Relaxed structures from a DFT study of the gas-phase addition WO2Cl2 + BH3 → WH(O)(BH2O)Cl2

They can include metastable forms and fragments. Learned potentials proposed many of the starting structures.

A free molecule (1 B, 2 Cl, 3 H, 2 O and 1 W atoms, singlet), relaxed in ωB97X-D3(BJ):
9
pbc="F F F"
W 0.37 0.918 0.592
B -0.878 -1.603 -0.793
H 0.081 -2.295 -0.996
H -1.991 -1.892 -1.131
O -0.703 -0.425 -0.142
Cl -0.943 2.61 -0.234
Cl 2.23 2.237 0.508
H 1.557 -0.126 -0.028
O 0.278 0.577 2.224

An intermediate (1 B, 2 Cl, 3 H, 2 O and 1 W atoms, singlet), relaxed in ωB97X-D3(BJ):
9
pbc="F F F"
W -0.348 -0.086 0.918
Cl -1.321 1.451 2.257
Cl -2.283 -1.122 0.296
O 0.923 0.939 0.132
O 0.47 -1.186 1.875
B 0.781 0.268 -1.188
H 0.095 0.852 -1.985
H 1.743 -0.36 -1.53
H -0.06 -0.756 -0.775

The reactants' complex (1 B, 2 Cl, 3 H, 2 O and 1 W atoms, singlet), relaxed in ωB97X-D3(BJ):
9
pbc="F F F"
W -1.071 0.996 0.16
Cl -1.069 2.196 2.049
Cl -3.129 0.381 -0.47
O -0.377 1.904 -1.063
O -0.098 -0.398 0.369
B 1.288 -1.186 -0.2
H 0.831 -2.241 -0.573
H 1.969 -1.227 0.797
H 1.655 -0.425 -1.069
